Relaxed structures from a DFT study of the hcp Ru(0001) / 7 atomic planes of N-terminated rock-salt TiN(111) / fcc Rh(111) junction

They can include metastable forms and reference structures, such as a clean host or a free molecule. Learned potentials proposed many of the starting structures, and made any amorphous part.

The stack (N28Rh45Ru45Ti21), relaxed in r2SCAN under constraints:
139
Lattice="8.0311 0 0 -4.0156 6.9551 0 0 0 41" pbc="T T F"
Ru 0 1.546 6.5
Ru 2.677 1.546 6.5
Ru 5.354 1.546 6.5
Ru -1.339 3.864 6.5
Ru 1.339 3.864 6.5
Ru 4.016 3.864 6.5
Ru -2.677 6.182 6.5
Ru 0 6.182 6.5
Ru 2.677 6.182 6.5
Ru 0 0 8.643
Ru 2.677 0 8.643
Ru 5.354 0 8.643
Ru -1.339 2.318 8.643
Ru 1.339 2.318 8.643
Ru 4.016 2.318 8.643
Ru -2.677 4.637 8.643
Ru 0 4.637 8.643
Ru 2.677 4.637 8.643
Ru 0.001 1.548 10.79
Ru 2.679 1.546 10.77
Ru 5.354 1.548 10.789
Ru -1.339 3.869 10.79
Ru 1.345 3.864 10.782
Ru 4.015 3.873 10.781
Ru -2.676 6.188 10.771
Ru -0.002 6.184 10.77
Ru 2.672 6.181 10.781
Ru 2.678 0.002 12.902
Ru -1.338 2.321 12.933
Ru 1.344 2.323 12.942
Ru 4.014 2.348 12.94
Ru 0.027 4.625 12.94
Ru 2.676 4.638 12.931
Ru 5.349 4.641 12.942
Ru 3.992 6.941 12.94
Ru 1.338 6.953 12.941
Ru 2.737 1.526 14.987
Ru 5.378 1.506 15.002
Ru 0.024 1.588 15.003
Ru -1.387 3.868 15.002
Ru -0.049 6.142 14.987
Ru -2.688 6.247 14.987
Ru 1.32 3.822 15.125
Ru 4.062 3.867 15.122
Ru 2.65 6.221 15.117
N 2.68 4.639 16.552
N 6.125 0.603 16.766
N 0.434 2.687 16.772
N 5.488 3.666 16.77
N 3.201 1.678 16.93
N -0.157 5.656 16.927
N -3.054 6.58 16.927
Ti -1.334 2.316 17.644
Ti 4.379 0.366 17.785
Ti 1.51 1.292 17.807
Ti -1.882 5.3 17.8
Ti 3.834 3.303 17.899
Ti 0.937 4.307 17.901
Ti 3.248 6.295 17.88
N 2.675 0.001 19.15
N -0.194 1.004 19.094
N 4.978 1.99 19.091
N 2.11 2.994 19.137
N -0.768 3.965 19.095
N 4.383 4.965 19.127
N 1.535 5.944 19.125
Ti 6.098 0.679 20.251
Ti 3.204 1.667 20.348
Ti 0.386 2.641 20.31
Ti 5.591 3.646 20.282
Ti -0.164 5.672 20.321
Ti -3.077 6.578 20.32
Ti 2.688 4.622 20.371
N 4.409 0.337 21.498
N 1.532 1.333 21.525
N 6.686 2.309 21.483
N 3.818 3.313 21.521
N 0.956 4.293 21.519
N -1.91 5.299 21.483
N 3.245 6.309 21.495
Ti -0.21 1.006 22.779
Ti 4.974 1.958 22.781
Ti 1.561 5.986 22.806
Ti 2.645 0.004 22.86
Ti -0.745 4.008 22.856
Ti 4.416 4.931 22.878
Ti 2.097 2.983 22.978
N 5.585 3.613 23.705
N -0.182 5.672 23.709
N -3.1 6.61 23.707
N 3.28 1.621 23.822
N 0.33 2.643 23.821
N 2.696 4.681 23.822
N 6.119 0.669 23.881
Rh -0.553 1.439 25.555
Rh 2.182 1.442 25.598
Rh 4.767 1.462 25.561
Rh 0.719 3.691 25.598
Rh -1.966 3.764 25.632
Rh 3.399 3.834 25.598
Rh -0.555 6.033 25.632
Rh -3.222 6.119 25.632
Rh 2.087 6.064 25.579
Rh 0.761 2.189 27.781
Rh 3.46 2.23 27.783
Rh 6.111 2.208 27.794
Rh -0.583 4.524 27.807
Rh 2.076 4.546 27.784
Rh 4.772 4.544 27.808
Rh -1.904 6.853 27.808
Rh 0.769 6.852 27.796
Rh 3.436 6.862 27.795
Rh 0.757 0.679 29.996
Rh 3.437 0.667 30
Rh 6.114 0.669 29.999
Rh -0.581 2.989 30
Rh 2.097 2.988 29.997
Rh 4.767 2.98 29.995
Rh -1.918 5.306 29.998
Rh 0.77 5.303 29.997
Rh 3.438 5.307 30
Rh -0.581 1.443 32.173
Rh 2.096 1.443 32.173
Rh 4.773 1.443 32.173
Rh -1.919 3.761 32.173
Rh 0.758 3.761 32.173
Rh 3.435 3.761 32.173
Rh -3.258 6.079 32.173
Rh -0.581 6.079 32.173
Rh 2.096 6.079 32.173
Rh 0.758 2.215 34.372
Rh 3.435 2.215 34.372
Rh 6.112 2.215 34.372
Rh -0.581 4.534 34.372
Rh 2.096 4.534 34.372
Rh 4.773 4.534 34.372
Rh -1.919 6.852 34.372
Rh 0.758 6.852 34.372
Rh 3.435 6.852 34.372

The stack (N28Rh45Ru45Ti21), relaxed in r2SCAN under constraints:
139
Lattice="8.0311 0 0 -4.0156 6.9551 0 0 0 41" pbc="T T F"
Ru 0 1.546 6.5
Ru 2.677 1.546 6.5
Ru 5.354 1.546 6.5
Ru -1.339 3.864 6.5
Ru 1.339 3.864 6.5
Ru 4.016 3.864 6.5
Ru -2.677 6.182 6.5
Ru 0 6.182 6.5
Ru 2.677 6.182 6.5
Ru 0 0 8.643
Ru 2.677 0 8.643
Ru 5.354 0 8.643
Ru -1.339 2.318 8.643
Ru 1.339 2.318 8.643
Ru 4.016 2.318 8.643
Ru -2.677 4.637 8.643
Ru 0 4.637 8.643
Ru 2.677 4.637 8.643
Ru 0.002 1.549 10.771
Ru 2.677 1.551 10.789
Ru 5.356 1.552 10.791
Ru -1.332 3.867 10.782
Ru 1.338 3.876 10.781
Ru 4.015 3.872 10.791
Ru -2.679 6.187 10.77
Ru -0.005 6.184 10.781
Ru 2.678 6.191 10.771
Ru 0 0.008 12.902
Ru 2.676 0.004 12.941
Ru -1.332 2.329 12.944
Ru 4.017 2.327 12.934
Ru 1.336 2.354 12.94
Ru -2.65 4.632 12.941
Ru 0 4.645 12.931
Ru 2.672 4.648 12.942
Ru 1.315 6.948 12.941
Ru 0.06 1.535 14.989
Ru 2.701 1.515 15.001
Ru 5.379 1.597 15.005
Ru 3.967 3.875 15.003
Ru -2.726 6.15 14.987
Ru 2.667 6.257 14.987
Ru -1.355 3.833 15.126
Ru 1.386 3.877 15.123
Ru -0.027 6.231 15.118
N 0.003 4.656 16.553
N 3.451 0.624 16.768
N 5.789 2.708 16.772
N 2.814 3.689 16.772
N 0.528 1.701 16.93
N -2.832 5.68 16.93
N 2.302 6.602 16.927
Ti 4.022 2.338 17.648
Ti 1.704 0.388 17.788
Ti 6.867 1.315 17.805
Ti 3.473 5.322 17.804
Ti 1.158 3.325 17.901
Ti -1.737 4.331 17.899
Ti 0.575 6.319 17.884
N 5.162 1.029 19.095
N 2.305 2.016 19.093
N -0.564 3.018 19.138
N 4.589 3.99 19.096
N 1.709 4.99 19.129
N -1.14 5.97 19.126
N 0.001 0.027 19.151
Ti 3.422 0.707 20.253
Ti 0.53 1.691 20.349
Ti 5.741 2.666 20.306
Ti 2.915 3.677 20.285
Ti -2.838 5.697 20.323
Ti 2.282 6.604 20.323
Ti 0.013 4.651 20.373
N 1.732 0.366 21.501
N 6.89 1.359 21.525
N 4.015 2.339 21.481
N 1.141 3.341 21.525
N -1.716 4.322 21.518
N 3.447 5.325 21.49
N 0.571 6.33 21.498
Ti 5.152 1.033 22.781
Ti 2.302 1.994 22.784
Ti -1.121 6.017 22.81
Ti 8.001 0.034 22.865
Ti 4.615 4.035 22.858
Ti 1.735 4.961 22.89
Ti -0.575 3.014 22.974
N 2.915 3.638 23.704
N -2.857 5.702 23.706
N 2.253 6.637 23.713
N 0.603 1.659 23.837
N 5.705 2.667 23.814
N 0.004 4.708 23.849
N 3.449 0.708 23.854
Rh -0.504 1.408 25.615
Rh 2.1 1.386 25.552
Rh 4.743 1.415 25.576
Rh -1.967 3.661 25.6
Rh 3.383 3.739 25.636
Rh 0.732 3.798 25.616
Rh -3.233 6.003 25.637
Rh -0.559 6.038 25.592
Rh 2.132 6.097 25.629
Rh 0.766 0.63 27.81
Rh 3.432 0.638 27.768
Rh 6.126 0.662 27.797
Rh -0.58 2.959 27.817
Rh 2.074 2.961 27.796
Rh 4.76 2.957 27.811
Rh -1.912 5.251 27.8
Rh 0.77 5.287 27.818
Rh 3.436 5.279 27.82
Rh 0.76 2.192 30.011
Rh 3.444 2.189 30.002
Rh 6.116 2.186 30.01
Rh -0.584 4.507 30.012
Rh 2.094 4.501 30.009
Rh 4.78 4.508 30.009
Rh -1.921 6.835 30
Rh 0.753 6.82 30.003
Rh 3.432 6.831 30.009
Rh -0.58 1.418 32.183
Rh 2.097 1.418 32.183
Rh 4.774 1.418 32.183
Rh -1.919 3.736 32.183
Rh 0.758 3.736 32.183
Rh 3.435 3.736 32.183
Rh -3.257 6.055 32.183
Rh -0.58 6.055 32.183
Rh 2.097 6.055 32.183
Rh 0.758 0.645 34.382
Rh 3.435 0.645 34.382
Rh 6.112 0.645 34.382
Rh -0.58 2.963 34.382
Rh 2.097 2.963 34.382
Rh 4.774 2.963 34.382
Rh -1.919 5.282 34.382
Rh 0.758 5.282 34.382
Rh 3.435 5.282 34.382

The stack (N28Rh45Ru45Ti21), relaxed in r2SCAN under constraints:
139
Lattice="8.0311 0 0 -4.0156 6.9551 0 0 0 41" pbc="T T F"
Ru 0 1.546 6.5
Ru 2.677 1.546 6.5
Ru 5.354 1.546 6.5
Ru -1.339 3.864 6.5
Ru 1.339 3.864 6.5
Ru 4.016 3.864 6.5
Ru -2.677 6.182 6.5
Ru 0 6.182 6.5
Ru 2.677 6.182 6.5
Ru 0 0 8.643
Ru 2.677 0 8.643
Ru 5.354 0 8.643
Ru -1.339 2.318 8.643
Ru 1.339 2.318 8.643
Ru 4.016 2.318 8.643
Ru -2.677 4.637 8.643
Ru 0 4.637 8.643
Ru 2.677 4.637 8.643
Ru 0.002 1.547 10.771
Ru 2.676 1.549 10.79
Ru 5.354 1.549 10.791
Ru -1.333 3.865 10.782
Ru 1.337 3.874 10.783
Ru 4.014 3.869 10.791
Ru -2.68 6.185 10.771
Ru -0.006 6.182 10.782
Ru 2.677 6.189 10.772
Ru -0.001 0.003 12.903
Ru -1.335 2.324 12.942
Ru 4.013 2.323 12.935
Ru 1.335 2.35 12.942
Ru -2.653 4.627 12.941
Ru -0.002 4.64 12.933
Ru 2.67 4.643 12.944
Ru 1.314 6.942 12.941
Ru -1.341 6.954 12.944
Ru 0.057 1.527 14.989
Ru 2.698 1.507 15.005
Ru 5.375 1.591 15.003
Ru 3.965 3.87 15.005
Ru -2.728 6.143 14.988
Ru 2.664 6.249 14.991
Ru -1.357 3.825 15.12
Ru 1.382 3.87 15.127
Ru -0.028 6.226 15.124
N -0.006 4.642 16.553
N 3.442 0.608 16.774
N 5.779 2.691 16.77
N 2.803 3.673 16.774
N 0.525 1.677 16.931
N -2.842 5.663 16.931
N 2.292 6.577 16.931
Ti 4.008 2.329 17.649
Ti 1.697 0.362 17.807
Ti 6.856 1.297 17.793
Ti 3.469 5.303 17.808
Ti 1.147 3.3 17.902
Ti -1.736 4.309 17.887
Ti 0.568 6.311 17.899
N 5.147 1.005 19.096
N 2.296 1.995 19.1
N -0.57 2.998 19.129
N 4.573 3.972 19.098
N 1.698 4.972 19.14
N -1.147 5.955 19.13
N 8.022 0.003 19.155
Ti 3.409 0.703 20.285
Ti 0.519 1.666 20.33
Ti 5.725 2.628 20.262
Ti 2.872 3.652 20.312
Ti -2.835 5.65 20.325
Ti 2.297 6.586 20.349
Ti -0.002 4.656 20.365
N 1.709 0.339 21.494
N 6.863 1.329 21.508
N 4.016 2.326 21.494
N 1.149 3.317 21.524
N -1.741 4.302 21.494
N 3.42 5.304 21.531
N 0.57 6.299 21.512
Ti 5.169 1.015 22.799
Ti -0.611 3.001 22.819
Ti 4.584 3.966 22.799
Ti 2.241 1.991 22.868
Ti -1.138 5.997 22.87
Ti 4.004 6.94 22.873
Ti 1.723 4.97 22.96
N 3.435 0.707 23.705
N 0.519 1.644 23.739
N -2.847 5.607 23.707
N -0.026 4.65 23.77
N 5.728 2.676 23.854
N 2.877 3.61 23.857
N 2.273 6.66 23.861
Rh 4.318 3.213 25.531
Rh 3.005 0.874 25.639
Rh 5.666 0.871 25.614
Rh 0.334 0.967 25.625
Rh -1.096 3.211 25.615
Rh 1.694 3.227 25.637
Rh 0.24 5.465 25.612
Rh 2.948 5.613 25.624
Rh -2.428 5.567 25.651
Rh 1.631 0.14 27.827
Rh 4.307 0.109 27.816
Rh 6.997 0.144 27.83
Rh 2.976 2.446 27.816
Rh 5.624 2.444 27.791
Rh 0.299 2.478 27.806
Rh -1.067 4.768 27.823
Rh 1.627 4.773 27.827
Rh 4.284 4.774 27.801
Rh 1.625 1.684 30.021
Rh 4.301 1.692 30.012
Rh 6.978 1.678 30.013
Rh 0.292 3.996 30.02
Rh 2.967 4.002 30.023
Rh 5.649 4.001 30.017
Rh -1.048 6.318 30.02
Rh 1.623 6.317 30.023
Rh 4.299 6.311 30.019
Rh 0.286 0.91 32.195
Rh 2.963 0.91 32.195
Rh 5.64 0.91 32.195
Rh -1.052 3.229 32.195
Rh 1.625 3.229 32.195
Rh 4.302 3.229 32.195
Rh -2.391 5.547 32.195
Rh 0.286 5.547 32.195
Rh 2.963 5.547 32.195
Rh 1.625 0.137 34.394
Rh 4.302 0.137 34.394
Rh 6.979 0.137 34.394
Rh 0.286 2.456 34.394
Rh 2.963 2.456 34.394
Rh 5.64 2.456 34.394
Rh -1.052 4.774 34.394
Rh 1.625 4.774 34.394
Rh 4.302 4.774 34.394

The stack (N28Rh45Ru45Ti21), relaxed in r2SCAN under constraints:
139
Lattice="8.0311 0 0 -4.0156 6.9551 0 0 0 41" pbc="T T F"
Ru 0 1.546 6.5
Ru 2.677 1.546 6.5
Ru 5.354 1.546 6.5
Ru -1.339 3.864 6.5
Ru 1.339 3.864 6.5
Ru 4.016 3.864 6.5
Ru -2.677 6.182 6.5
Ru 0 6.182 6.5
Ru 2.677 6.182 6.5
Ru 0 0 8.643
Ru 2.677 0 8.643
Ru 5.354 0 8.643
Ru -1.339 2.318 8.643
Ru 1.339 2.318 8.643
Ru 4.016 2.318 8.643
Ru -2.677 4.637 8.643
Ru 0 4.637 8.643
Ru 2.677 4.637 8.643
Ru 0.002 1.549 10.791
Ru 2.68 1.547 10.772
Ru 5.354 1.549 10.79
Ru -1.338 3.869 10.791
Ru 1.345 3.865 10.782
Ru 4.015 3.874 10.781
Ru -2.676 6.189 10.771
Ru -0.002 6.185 10.771
Ru 2.672 6.182 10.783
Ru 2.677 0.003 12.903
Ru -1.338 2.321 12.934
Ru 1.344 2.325 12.945
Ru 4.015 2.349 12.94
Ru -2.68 4.643 12.942
Ru 0.027 4.627 12.941
Ru 2.677 4.64 12.932
Ru 3.992 6.942 12.942
Ru 1.338 6.954 12.944
Ru 2.737 1.526 14.987
Ru 5.378 1.507 15.002
Ru 0.024 1.591 15.004
Ru -1.388 3.868 15.004
Ru -0.046 6.143 14.991
Ru -2.687 6.249 14.988
Ru 1.32 3.824 15.126
Ru 4.062 3.873 15.119
Ru 2.653 6.224 15.124
N 2.686 4.639 16.553
N 6.142 0.605 16.771
N 0.44 2.692 16.775
N 5.506 3.668 16.774
N 3.226 1.676 16.924
N -0.141 5.652 16.93
N -3.038 6.579 16.931
Ti -1.326 2.311 17.657
Ti 4.391 0.355 17.792
Ti 1.527 1.309 17.789
Ti -1.866 5.302 17.807
Ti 3.853 3.303 17.89
Ti 0.959 4.309 17.909
Ti 3.275 6.302 17.895
N -0.182 1.004 19.097
N 5.002 1.991 19.094
N 2.12 2.994 19.128
N -0.751 3.968 19.11
N 4.401 4.969 19.131
N 1.552 5.948 19.131
N -1.321 6.95 19.15
Ti 6.092 0.668 20.282
Ti 3.236 1.674 20.297
Ti 0.385 2.623 20.308
Ti 5.592 3.667 20.308
Ti -3.043 6.605 20.322
Ti 2.711 4.628 20.359
Ti -0.139 5.643 20.356
N 4.41 0.348 21.508
N 1.559 1.321 21.501
N -1.327 2.325 21.495
N 3.845 3.304 21.503
N 0.965 4.309 21.529
N -1.887 5.285 21.533
N 3.268 6.296 21.482
Ti 2.705 0.023 22.791
Ti -0.203 0.987 22.831
Ti 4.972 1.988 22.779
Ti 2.105 2.95 22.835
Ti 4.443 4.974 22.888
Ti 1.575 5.933 22.888
Ti -0.755 3.991 22.953
N 6.114 0.654 23.711
N 2.734 4.608 23.743
N -3.041 6.665 23.707
N 0.383 2.612 23.752
N 5.531 3.616 23.849
N -0.143 5.68 23.849
N 3.267 1.66 23.901
Rh 3.419 0.03 25.513
Rh 6.141 0.125 25.626
Rh -0.453 2.385 25.585
Rh 2.156 2.386 25.6
Rh 4.82 2.406 25.575
Rh -1.946 4.642 25.591
Rh 3.389 4.72 25.629
Rh 0.738 4.765 25.605
Rh 0.772 0.028 25.655
Rh 2.119 0.848 27.82
Rh 4.771 0.862 27.8
Rh 7.464 0.858 27.83
Rh 0.789 3.18 27.791
Rh 3.452 3.165 27.84
Rh 6.131 3.153 27.808
Rh -0.579 5.495 27.785
Rh 2.1 5.488 27.829
Rh 4.792 5.476 27.832
Rh 0.774 0.078 30.038
Rh 3.45 0.074 30.027
Rh 6.125 0.079 30.031
Rh -0.566 2.397 30.029
Rh 2.107 2.394 30.036
Rh 4.79 2.396 30.034
Rh -1.902 4.715 30.027
Rh 0.771 4.713 30.03
Rh 3.448 4.713 30.036
Rh 0.773 1.622 32.196
Rh 3.45 1.622 32.196
Rh 6.127 1.622 32.196
Rh -0.566 3.94 32.196
Rh 2.111 3.94 32.196
Rh 4.788 3.94 32.196
Rh -1.904 6.259 32.196
Rh 0.773 6.259 32.196
Rh 3.45 6.259 32.196
Rh 2.111 0.849 34.395
Rh 4.788 0.849 34.395
Rh 7.465 0.849 34.395
Rh 0.773 3.168 34.395
Rh 3.45 3.168 34.395
Rh 6.127 3.168 34.395
Rh -0.566 5.486 34.395
Rh 2.111 5.486 34.395
Rh 4.788 5.486 34.395

The stack (N28Rh45Ru45Ti21), relaxed in r2SCAN under constraints:
139
Lattice="8.0311 0 0 -4.0156 6.9551 0 0 0 41" pbc="T T F"
Ru 0 1.546 6.5
Ru 2.677 1.546 6.5
Ru 5.354 1.546 6.5
Ru -1.339 3.864 6.5
Ru 1.339 3.864 6.5
Ru 4.016 3.864 6.5
Ru -2.677 6.182 6.5
Ru 0 6.182 6.5
Ru 2.677 6.182 6.5
Ru 0 0 8.643
Ru 2.677 0 8.643
Ru 5.354 0 8.643
Ru -1.339 2.318 8.643
Ru 1.339 2.318 8.643
Ru 4.016 2.318 8.643
Ru -2.677 4.637 8.643
Ru 0 4.637 8.643
Ru 2.677 4.637 8.643
Ru 2.676 1.549 10.814
Ru 5.358 1.549 10.774
Ru 0.004 1.553 10.771
Ru -1.339 3.866 10.792
Ru 1.335 3.87 10.773
Ru 4.015 3.861 10.771
Ru -2.678 6.182 10.774
Ru -0.006 6.188 10.773
Ru 2.676 6.186 10.776
Ru 0.002 0.016 12.904
Ru 2.666 0.01 12.949
Ru 5.339 0 12.907
Ru -1.342 2.329 12.934
Ru 1.347 2.329 12.949
Ru 4.017 2.308 12.945
Ru -2.668 4.636 12.93
Ru -0.01 4.633 12.93
Ru 2.684 4.629 12.901
Ru 0.028 1.491 14.984
Ru 5.405 1.547 14.997
Ru 1.309 3.919 14.991
Ru 3.945 3.87 14.977
Ru -2.705 6.136 14.991
Ru 0.035 6.239 14.988
Ru 2.677 6.188 14.959
Ru -1.347 3.865 15.283
Ru 2.666 1.552 15.45
N 3.823 0.243 16.796
N 0.974 1.272 16.802
N 6.146 2.302 16.798
N 3.285 3.212 16.805
N 0.335 4.2 16.804
N -2.417 5.172 16.808
N 2.684 6.217 16.953
Ti 7.267 0.931 17.828
Ti 4.439 1.892 17.806
Ti 1.543 2.935 17.812
Ti 3.863 4.901 17.796
Ti 0.96 5.85 17.824
Ti -1.921 6.852 17.792
Ti -1.327 3.89 17.98
N 5.565 0.598 19.13
N 2.693 1.576 19.108
N -0.171 2.561 19.145
N 4.975 3.558 19.141
N 2.104 4.555 19.123
N -0.739 5.563 19.141
N -3.61 6.538 19.119
Ti 3.84 0.25 20.32
Ti 0.981 1.254 20.302
Ti 3.284 3.262 20.301
Ti -2.475 5.237 20.318
Ti 2.681 6.207 20.335
Ti 6.135 2.217 20.373
Ti 0.389 4.209 20.358
N 7.269 0.916 21.54
N 4.417 1.905 21.517
N 1.547 2.902 21.491
N -1.327 3.901 21.52
N 3.848 4.89 21.516
N 0.98 5.89 21.535
N -1.904 6.872 21.503
Ti 5.007 3.586 22.815
Ti -0.769 5.573 22.828
Ti -3.611 6.525 22.805
Ti 2.709 1.608 22.852
Ti -0.172 2.544 22.898
Ti 2.088 4.56 22.88
Ti 5.57 0.585 22.968
N 1.009 1.221 23.716
N 3.269 3.264 23.721
N 0.36 4.212 23.741
N 3.81 0.272 23.783
N 6.136 2.281 23.856
N -2.464 5.23 23.898
N 2.719 6.17 23.85
Rh 4.091 1.163 25.606
Rh 6.784 1.321 25.624
Rh 2.843 3.534 25.648
Rh 5.481 3.538 25.609
Rh 0.168 3.622 25.644
Rh -1.227 5.861 25.618
Rh 1.542 5.893 25.633
Rh 4.128 5.928 25.553
Rh 1.425 1.271 25.661
Rh 0.126 2.037 27.83
Rh 2.805 2.017 27.826
Rh 5.459 2.028 27.813
Rh -1.21 4.342 27.832
Rh 1.485 4.343 27.829
Rh 4.162 4.346 27.81
Rh 0.126 6.631 27.801
Rh -2.554 6.661 27.819
Rh 2.829 6.675 27.802
Rh 0.123 0.469 30.018
Rh 2.806 0.478 30.021
Rh 5.485 0.478 30.021
Rh -1.206 2.798 30.024
Rh 1.468 2.797 30.02
Rh 4.155 2.794 30.017
Rh -2.549 5.114 30.023
Rh 0.129 5.125 30.021
Rh 2.806 5.113 30.023
Rh 1.466 1.249 32.196
Rh 4.144 1.249 32.196
Rh 6.821 1.249 32.196
Rh 0.128 3.567 32.196
Rh 2.805 3.567 32.196
Rh 5.482 3.567 32.196
Rh -1.211 5.885 32.196
Rh 1.466 5.885 32.196
Rh 4.144 5.885 32.196
Rh 0.128 2.021 34.395
Rh 2.805 2.021 34.395
Rh 5.482 2.021 34.395
Rh -1.211 4.34 34.395
Rh 1.466 4.34 34.395
Rh 4.144 4.34 34.395
Rh -2.549 6.658 34.395
Rh 0.128 6.658 34.395
Rh 2.805 6.658 34.395

The stack (N28Rh44Ru45Ti21), relaxed in r2SCAN under constraints:
138
Lattice="8.0311 0 0 -4.0156 6.9551 0 0 0 41" pbc="T T F"
Ru 0 1.546 6.5
Ru 2.677 1.546 6.5
Ru 5.354 1.546 6.5
Ru -1.339 3.864 6.5
Ru 1.339 3.864 6.5
Ru 4.016 3.864 6.5
Ru -2.677 6.182 6.5
Ru 0 6.182 6.5
Ru 2.677 6.182 6.5
Ru 0 0 8.643
Ru 2.677 0 8.643
Ru 5.354 0 8.643
Ru -1.339 2.318 8.643
Ru 1.339 2.318 8.643
Ru 4.016 2.318 8.643
Ru -2.677 4.637 8.643
Ru 0 4.637 8.643
Ru 2.677 4.637 8.643
Ru 0.001 1.548 10.791
Ru 2.679 1.546 10.77
Ru 5.354 1.548 10.79
Ru -1.339 3.868 10.79
Ru 1.344 3.864 10.782
Ru 4.015 3.873 10.781
Ru -2.676 6.189 10.771
Ru -0.002 6.184 10.77
Ru 2.672 6.182 10.782
Ru 2.678 0.002 12.902
Ru -1.338 2.321 12.933
Ru 1.344 2.324 12.943
Ru 4.014 2.348 12.94
Ru 0.026 4.626 12.94
Ru 2.676 4.639 12.931
Ru 5.35 4.642 12.941
Ru 3.992 6.941 12.941
Ru 1.338 6.952 12.943
Ru 2.737 1.526 14.987
Ru 5.378 1.505 15.004
Ru 0.024 1.59 15.003
Ru -1.388 3.867 15.001
Ru -0.049 6.141 14.989
Ru -2.688 6.248 14.988
Ru 1.319 3.822 15.126
Ru 4.062 3.869 15.12
Ru 2.651 6.222 15.124
N 2.681 4.635 16.547
N 6.127 0.598 16.77
N 0.431 2.686 16.773
N 5.491 3.665 16.769
N 3.206 1.672 16.928
N -0.153 5.654 16.929
N -3.053 6.577 16.929
Ti 6.692 2.31 17.645
Ti 4.38 0.359 17.792
Ti 1.514 1.295 17.802
Ti -1.877 5.296 17.798
Ti 3.835 3.304 17.888
Ti 0.941 4.3 17.911
Ti 3.258 6.299 17.896
N -0.193 0.998 19.098
N 4.985 1.983 19.093
N 2.11 2.992 19.131
N -0.765 3.962 19.098
N 4.384 4.966 19.131
N 1.536 5.942 19.132
N -1.338 6.95 19.153
Ti 6.092 0.663 20.276
Ti 3.21 1.682 20.316
Ti 0.37 2.611 20.301
Ti 5.591 3.651 20.274
Ti -0.156 5.662 20.343
Ti -3.057 6.58 20.33
Ti 2.686 4.624 20.37
N 4.396 0.332 21.504
N 1.535 1.326 21.502
N 6.697 2.308 21.487
N 3.836 3.311 21.501
N 0.956 4.301 21.52
N -1.903 5.286 21.501
N 3.246 6.293 21.496
Ti -0.209 0.991 22.849
Ti 4.973 1.98 22.767
Ti 2.692 0.017 22.856
Ti 2.075 2.974 22.912
Ti -0.755 3.998 22.885
Ti 4.416 4.932 22.875
Ti 1.552 5.943 22.912
N -3.059 6.621 23.687
N 6.098 0.667 23.786
N 3.271 1.674 23.788
N 0.357 2.63 23.782
N 5.563 3.609 23.789
N 2.705 4.621 23.793
N -0.191 5.651 23.786
Rh 2.402 1.942 25.603
Rh -0.241 2.095 25.634
Rh -1.79 4.243 25.601
Rh 3.486 4.356 25.635
Rh -0.34 6.456 25.631
Rh 2.295 6.73 25.601
Rh 4.984 1.988 25.665
Rh -3.049 6.621 25.657
Rh 2.309 0.423 27.796
Rh 4.959 0.43 27.799
Rh 7.674 0.456 27.797
Rh 6.343 2.748 27.8
Rh 0.995 2.783 27.781
Rh 3.644 2.786 27.801
Rh -0.367 5.042 27.78
Rh 2.271 5.094 27.779
Rh 4.963 5.084 27.796
Rh 0.967 1.218 30
Rh 3.645 1.207 29.999
Rh 6.325 1.219 29.997
Rh -0.375 3.536 30.002
Rh 2.301 3.53 30
Rh 4.974 3.534 29.997
Rh -1.708 5.848 30
Rh 3.638 5.849 30
Rh 0.969 5.851 30.002
Rh -0.374 1.988 32.173
Rh 2.303 1.988 32.173
Rh 4.98 1.988 32.173
Rh -1.712 4.306 32.173
Rh 0.965 4.306 32.173
Rh 3.642 4.306 32.173
Rh -3.051 6.625 32.173
Rh -0.374 6.625 32.173
Rh 2.303 6.625 32.173
Rh 2.303 0.442 34.373
Rh 4.98 0.442 34.373
Rh 7.657 0.442 34.373
Rh 0.965 2.761 34.373
Rh 3.642 2.761 34.373
Rh 6.319 2.761 34.373
Rh -0.374 5.079 34.373
Rh 2.303 5.079 34.373
Rh 4.98 5.079 34.373
